Relaxed crystal structures

FeCuSb (P4/nmm), relaxed in r2SCAN:
{"group": "P4/nmm", "origin": 2, "cell": {"a": 3.872, "c": 6.382}, "sites": [["Fe", "2a", 0.75, 0.25, 0], ["Sb", "2c", 0.25, 0.25, 0.3035], ["Cu", "2c", 0.25, 0.25, 0.7226]]}

FeNiPt (Imm2), relaxed in r2SCAN:
{"group": "Imm2", "cell": {"a": 2.705, "b": 3.506, "c": 8.098}, "sites": [["Pt", "2a", 0, 0, 0], ["Fe", "2a", 0, 0, 0.3256], ["Ni", "2a", 0, 0, 0.6745]]}

FeNiGe (P63/mmc), relaxed in r2SCAN:
{"group": "P6_3/mmc", "cell": {"a": 4.069, "c": 5.075}, "sites": [["Fe", "2a", 0, 0, 0], ["Ni", "2d", "1/3", "2/3", 0.75], ["Ge", "2c", "1/3", "2/3", 0.25]]}

FeNiGa (P63/mmc), relaxed in r2SCAN:
{"group": "P6_3/mmc", "cell": {"a": 4.086, "c": 5.044}, "sites": [["Fe", "2a", 0, 0, 0], ["Ni", "2d", "1/3", "2/3", 0.75], ["Ga", "2c", "1/3", "2/3", 0.25]]}

NiFeN (P4/mmm), relaxed in r2SCAN:
{"group": "P4/mmm", "cell": {"a": 2.805, "c": 3.712}, "sites": [["Fe", "1a", 0, 0, 0], ["N", "1c", 0.5, 0.5, 0], ["Ni", "1d", 0.5, 0.5, 0.5]]}

FePdPt (Imm2), relaxed in r2SCAN:
{"group": "Imm2", "cell": {"a": 2.761, "b": 3.671, "c": 8.48}, "sites": [["Pt", "2a", 0, 0, 0], ["Fe", "2a", 0, 0, 0.3437], ["Pd", "2a", 0, 0, 0.6799]]}

FePdCu (Imm2), relaxed in r2SCAN:
{"group": "Imm2", "cell": {"a": 2.697, "b": 3.626, "c": 7.957}, "sites": [["Cu", "2a", 0, 0, 0], ["Fe", "2a", 0, 0, 0.3393], ["Pd", "2a", 0, 0, 0.669]]}

FePtCu (Imm2), relaxed in r2SCAN:
{"group": "Imm2", "cell": {"a": 2.712, "b": 3.673, "c": 7.92}, "sites": [["Cu", "2a", 0, 0, 0], ["Fe", "2a", 0, 0, 0.336], ["Pt", "2a", 0, 0, 0.6682]]}

FePdCu (P3m1), relaxed in r2SCAN:
{"group": "P3m1", "cell": {"a": 4.164, "c": 2.616}, "sites": [["Fe", "1a", 0, 0, 0], ["Pd", "1b", "1/3", "2/3", 0.3378], ["Cu", "1c", "2/3", "1/3", 0.7391]]}

FePdCu (Imm2), relaxed in PBE:
{"group": "Imm2", "cell": {"a": 2.7, "b": 3.685, "c": 7.98}, "sites": [["Cu", "2a", 0, 0, 0], ["Fe", "2a", 0, 0, 0.3391], ["Pd", "2a", 0, 0, 0.6697]]}
